Relaxed crystal structures

GdFeC2 (Amm2), relaxed in r2SCAN:
{"group": "Amm2", "cell": {"a": 3.807, "b": 4.535, "c": 5.919}, "sites": [["Gd", "2a", 0, 0, 0], ["Fe", "2b", 0.5, 0, 0.4066], ["C", "4e", 0.5, 0.1553, 0.717]]}

Gd2Cr2C3 (C2/m), relaxed in r2SCAN:
{"group": "C2/m", "cell": {"a": 10.394, "b": 3.428, "c": 5.616, "beta": 105.15}, "sites": [["Gd", "4i", 0.3963, 0, 0.1809], ["Cr", "4i", 0.1576, 0, 0.3939], ["C", "4i", 0.2902, 0, 0.7241], ["C", "2c", 0, 0, 0.5]]}

GdFe2 (Fd-3m), relaxed in r2SCAN:
{"group": "Fd-3m", "origin": 2, "cell": {"a": 7.383}, "sites": [["Gd", "8a", 0.125, 0.125, 0.125], ["Fe", "16d", 0.5, 0.5, 0.5]]}

GdMnC2 (Amm2), relaxed in r2SCAN:
{"group": "Amm2", "cell": {"a": 3.681, "b": 4.648, "c": 6.111}, "sites": [["Gd", "2a", 0, 0, 0], ["Mn", "2b", 0.5, 0, 0.4035], ["C", "4e", 0.5, 0.1517, 0.7124]]}

Gd2Mn2C3 (C2/m), relaxed in r2SCAN:
{"group": "C2/m", "cell": {"a": 10.376, "b": 3.401, "c": 5.601, "beta": 105.24}, "sites": [["Gd", "4i", 0.3944, 0, 0.1846], ["Mn", "4i", 0.1572, 0, 0.3939], ["C", "4i", 0.288, 0, 0.7259], ["C", "2c", 0, 0, 0.5]]}

Gd2MnFeC4 (Amm2), relaxed in r2SCAN:
{"group": "Amm2", "cell": {"a": 7.354, "b": 4.609, "c": 6.063}, "sites": [["Gd", "4c", 0.252, 0, 0], ["Mn", "2a", 0, 0, 0.4038], ["Fe", "2b", 0.5, 0, 0.4031], ["C", "4d", 0, 0.153, 0.7137], ["C", "4e", 0.5, 0.1529, 0.7096]]}

Gd2MnC4 (I222), relaxed in r2SCAN:
{"group": "I222", "cell": {"a": 5.162, "b": 7.633, "c": 9.692}, "sites": [["Gd", "8k", 0.2468, 0.155, 0.3537], ["Mn", "2a", 0, 0, 0], ["Mn", "2b", 0.5, 0, 0], ["C", "8k", 0.2178, 0.3276, 0.5798], ["C", "8k", 0.2471, 0.3389, 0.1253]]}

Gd2MnFeC4 (Pmm2), relaxed in r2SCAN:
{"group": "Pmm2", "cell": {"a": 3.687, "b": 4.593, "c": 6.051}, "sites": [["Gd", "1a", 0, 0, 0], ["Gd", "1b", 0, 0.5, 0.5004], ["Mn", "1c", 0.5, 0, 0.3985], ["Fe", "1d", 0.5, 0.5, 0.8962], ["C", "2h", 0.5, 0.1528, 0.7099], ["C", "2h", 0.5, 0.6522, 0.2037]]}

Gd2MnFe3 (R-3m), relaxed in r2SCAN:
{"group": "R-3m", "cell": {"a": 5.196, "c": 13.399}, "sites": [["Gd", "6c", 0, 0, 0.3771], ["Mn", "3a", 0, 0, 0], ["Fe", "9d", 0.5, 0, 0.5]]}

Gd2MnFeC4 (Pm), relaxed in r2SCAN:
{"group": "Pm", "cell": {"a": 3.805, "b": 3.679, "c": 7.609, "beta": 105.57}, "sites": [["Gd", "1a", 0, 0, 0], ["Gd", "1a", -0.0123, 0, 0.4962], ["Mn", "1b", 0.3952, 0.5, 0.7962], ["Fe", "1b", 0.3975, 0.5, 0.2969], ["C", "1b", 0.8538, 0.5, 0.7174], ["C", "1b", 0.8581, 0.5, 0.2208], ["C", "1b", 0.548, 0.5, 0.5633], ["C", "1b", 0.5532, 0.5, 0.0685]]}

Gd2MnFeC4 (P-4m2), relaxed in r2SCAN:
{"group": "P-4m2", "cell": {"a": 3.558, "c": 7.732}, "sites": [["Gd", "2g", 0, 0.5, 0.6638], ["Mn", "1a", 0, 0, 0], ["Fe", "1b", 0.5, 0.5, 0], ["C", "2g", 0, 0.5, 0.1653], ["C", "2g", 0, 0.5, 0.3449]]}

Gd2MnFeC4 (Pmc21), relaxed in r2SCAN:
{"group": "Pmc2_1", "cell": {"a": 3.513, "b": 10.415, "c": 5.244}, "sites": [["Gd", "2a", 0, 0.8847, 0.083], ["Gd", "2b", 0.5, 0.6173, 0.8604], ["Mn", "2a", 0, 0.6336, 0.3723], ["Fe", "2b", 0.5, 0.8685, 0.5744], ["C", "2a", 0, 0.5038, 0.1055], ["C", "2a", 0, 0.7794, 0.6521], ["C", "2b", 0.5, 0.9974, 0.8359], ["C", "2b", 0.5, 0.7214, 0.2941]]}
